Relaxed structures: P63mc GaN(11-20) on Pmc21 AlGaN2(100) [wurtzite (11-20)]

1 cell of GaN(11-20) on 1 of AlGaN2(100), with [0001] along [001]; the film is strained by −1.4% and −1.8% in the plane and +1.1% along its normal. The learned potential PET-MAD placed the film on the substrate, for up to three pairs of terminations. DFT then relaxed up to 6 Å on each side of the interface, with the rest of the substrate held and the rest of the film rigid, and the same atoms of each slab alone.

The interface (12 Al, 36 Ga and 48 N atoms), relaxed in r2SCAN+rVV10:
96
Lattice="5.0877 0 0 0 5.4351 0 0 0 50.4" pbc="T T F"
N 0.616 0.947 6.962
N 3.158 4.485 6.962
Ga 2.424 0.736 7.141
Ga 4.968 4.695 7.141
Al 0.004 1.836 8.469
N 3.204 1.845 8.494
N 0.656 3.588 8.495
Al 2.545 3.597 8.468
Ga 2.541 0.906 10.094
N 0.579 0.953 10.071
N 3.122 4.481 10.07
Ga 5.083 4.528 10.095
N 3.194 1.85 11.644
Al 5.086 1.818 11.646
N 0.649 3.585 11.645
Al 2.541 3.617 11.646
N 0.58 0.944 13.214
Ga 2.542 0.915 13.214
N 3.124 4.491 13.214
Ga 5.086 4.52 13.214
Al 0 1.816 14.784
N 3.199 1.854 14.784
N 0.655 3.581 14.784
Al 2.544 3.619 14.784
N 0.58 0.944 16.355
Ga 2.542 0.915 16.355
N 3.124 4.491 16.355
Ga 5.086 4.52 16.355
Al 0 1.816 17.926
N 3.199 1.854 17.926
N 0.655 3.581 17.926
Al 2.544 3.619 17.926
N 0.585 0.94 19.491
Ga 2.542 0.915 19.493
N 3.129 4.496 19.491
Ga 5.086 4.521 19.493
Al 0.002 1.817 21.059
N 3.199 1.852 21.06
N 0.655 3.584 21.06
Al 2.546 3.62 21.059
N 0.586 0.942 22.624
Ga 2.543 0.915 22.63
N 3.13 4.496 22.624
Ga 5.087 4.522 22.63
Al 0 1.821 24.191
N 3.201 1.854 24.198
N 0.657 3.583 24.198
Al 2.544 3.617 24.191
N 0.597 0.93 25.734
N 3.14 4.509 25.734
Ga 2.54 0.913 25.764
Ga 5.083 4.525 25.764
N 3.149 1.8 27.367
Ga 5.082 1.808 27.359
N 0.605 3.639 27.368
Ga 2.538 3.632 27.359
N 0.605 0.921 28.964
Ga 2.536 0.912 28.969
N 3.149 4.519 28.963
Ga 5.08 4.528 28.969
N 3.15 1.803 30.569
Ga 5.08 1.81 30.57
N 0.606 3.638 30.57
Ga 2.536 3.63 30.569
N 0.605 0.921 32.173
Ga 2.537 0.914 32.172
N 3.149 4.519 32.172
Ga 5.082 4.527 32.173
N 3.149 1.802 33.781
Ga 5.082 1.809 33.782
N 0.605 3.639 33.782
Ga 2.537 3.631 33.781
N 0.605 0.921 35.392
Ga 2.537 0.914 35.39
N 3.149 4.519 35.39
Ga 5.082 4.527 35.392
N 3.149 1.802 37
Ga 5.082 1.809 37.001
N 0.605 3.639 37.001
Ga 2.537 3.631 37
N 0.605 0.921 38.61
Ga 2.537 0.914 38.609
N 3.149 4.519 38.609
Ga 5.082 4.527 38.61
N 3.14 1.792 40.222
Ga 5.074 1.816 40.196
N 0.596 3.647 40.223
Ga 2.53 3.624 40.195
N 0.605 0.923 41.822
N 3.15 4.516 41.821
Ga 2.534 0.895 41.863
Ga 5.079 4.545 41.863
Ga 4.955 1.99 43.221
Ga 2.413 3.448 43.219
N 3.155 1.767 43.453
N 0.611 3.671 43.454

The strained slab of P63mc GaN(11-20) alone (24 Ga and 24 N atoms), relaxed in r2SCAN+rVV10:
48
Lattice="5.0877 0 0 0 5.4351 0 0 0 32" pbc="T T F"
N 0.613 0.949 7.138
N 3.157 4.494 7.137
Ga 2.418 0.743 7.354
Ga 4.962 4.7 7.354
Ga 5.085 1.826 8.724
Ga 2.541 3.618 8.724
N 3.157 1.804 8.766
N 0.613 3.64 8.766
N 0.603 0.932 10.37
Ga 2.534 0.908 10.388
N 3.147 4.512 10.369
Ga 5.078 4.536 10.389
N 3.151 1.805 11.98
Ga 5.082 1.812 11.975
N 0.608 3.64 11.981
Ga 2.539 3.633 11.975
N 0.606 0.924 13.583
Ga 2.538 0.916 13.582
N 3.15 4.522 13.582
Ga 5.082 4.529 13.583
N 3.15 1.804 15.191
Ga 5.082 1.812 15.193
N 0.606 3.641 15.193
Ga 2.538 3.634 15.191
N 0.606 0.924 16.802
Ga 2.538 0.916 16.801
N 3.15 4.522 16.801
Ga 5.082 4.529 16.802
N 3.15 1.804 18.41
Ga 5.082 1.812 18.411
N 0.606 3.641 18.411
Ga 2.538 3.634 18.41
N 0.606 0.924 20.02
Ga 2.538 0.916 20.019
N 3.15 4.522 20.019
Ga 5.082 4.529 20.02
N 3.141 1.794 21.632
Ga 5.075 1.818 21.606
N 0.597 3.65 21.633
Ga 2.531 3.627 21.605
N 0.606 0.926 23.232
N 3.151 4.518 23.231
Ga 2.535 0.897 23.273
Ga 5.08 4.547 23.273
Ga 4.956 1.992 24.631
Ga 2.413 3.45 24.629
N 3.155 1.769 24.864
N 0.612 3.674 24.864

The interface (12 Al, 36 Ga and 48 N atoms), relaxed in r2SCAN+rVV10:
96
Lattice="5.0877 0 0 0 5.4351 0 0 0 50.4" pbc="T T F"
N 3.234 1.844 6.93
N 0.689 3.591 6.931
Al 4.994 1.993 7.142
Al 2.449 3.441 7.145
Ga 2.554 0.9 8.447
Ga 0.01 4.534 8.448
N 0.597 0.937 8.498
N 3.14 4.497 8.5
Al 0.003 1.819 10.089
N 3.195 1.841 10.065
N 0.65 3.593 10.064
Al 2.546 3.615 10.09
N 0.588 0.94 11.642
Ga 2.547 0.913 11.639
Ga 0.003 4.521 11.638
N 3.132 4.494 11.642
Al 0 1.816 13.207
N 3.199 1.854 13.207
N 0.655 3.581 13.207
Al 2.544 3.619 13.207
N 0.58 0.944 14.778
Ga 2.542 0.915 14.778
N 3.124 4.491 14.778
Ga 5.086 4.52 14.778
Al 0 1.816 16.349
N 3.199 1.854 16.349
N 0.655 3.581 16.349
Al 2.544 3.619 16.349
N 0.58 0.944 17.919
Ga 2.542 0.915 17.919
N 3.124 4.491 17.919
Ga 5.086 4.52 17.919
Al 5.085 1.818 19.487
N 3.195 1.851 19.488
N 0.651 3.585 19.489
Al 2.541 3.618 19.488
N 0.581 0.942 21.052
Ga 2.538 0.914 21.058
N 3.125 4.495 21.052
Ga 5.082 4.523 21.058
Al 5.083 1.821 22.618
N 3.195 1.854 22.625
N 0.652 3.583 22.625
Al 2.539 3.617 22.618
N 0.592 0.93 24.162
Ga 2.535 0.913 24.191
N 3.136 4.508 24.161
Ga 5.079 4.526 24.191
N 3.144 1.8 25.794
Ga 5.077 1.808 25.786
N 0.6 3.639 25.795
Ga 2.533 3.631 25.786
N 0.601 0.921 27.39
Ga 2.531 0.912 27.396
N 3.144 4.519 27.39
Ga 5.075 4.528 27.396
N 3.145 1.802 28.997
Ga 5.075 1.811 28.996
N 0.601 3.638 28.997
Ga 2.531 3.63 28.996
N 0.601 0.921 30.598
Ga 2.531 0.912 30.601
N 3.144 4.52 30.598
Ga 5.075 4.528 30.601
N 3.144 1.802 32.203
Ga 5.077 1.809 32.204
N 0.6 3.639 32.204
Ga 2.532 3.631 32.203
N 0.6 0.921 33.813
Ga 2.532 0.914 33.812
N 3.144 4.519 33.812
Ga 5.077 4.527 33.813
N 3.144 1.802 35.421
Ga 5.077 1.809 35.422
N 0.6 3.639 35.422
Ga 2.532 3.631 35.421
N 0.6 0.921 37.032
Ga 2.532 0.914 37.03
N 3.144 4.519 37.03
Ga 5.077 4.527 37.031
N 3.144 1.802 38.64
Ga 5.077 1.809 38.641
N 0.6 3.639 38.641
Ga 2.532 3.631 38.64
Ga 2.525 0.907 40.225
Ga 5.069 4.533 40.226
N 0.591 0.93 40.253
N 3.135 4.509 40.253
N 3.145 1.798 41.852
Ga 5.074 1.827 41.894
N 0.6 3.641 41.853
Ga 2.529 3.612 41.894
Ga 2.408 0.73 43.25
Ga 4.95 4.708 43.252
N 0.606 0.954 43.485
N 3.15 4.485 43.484
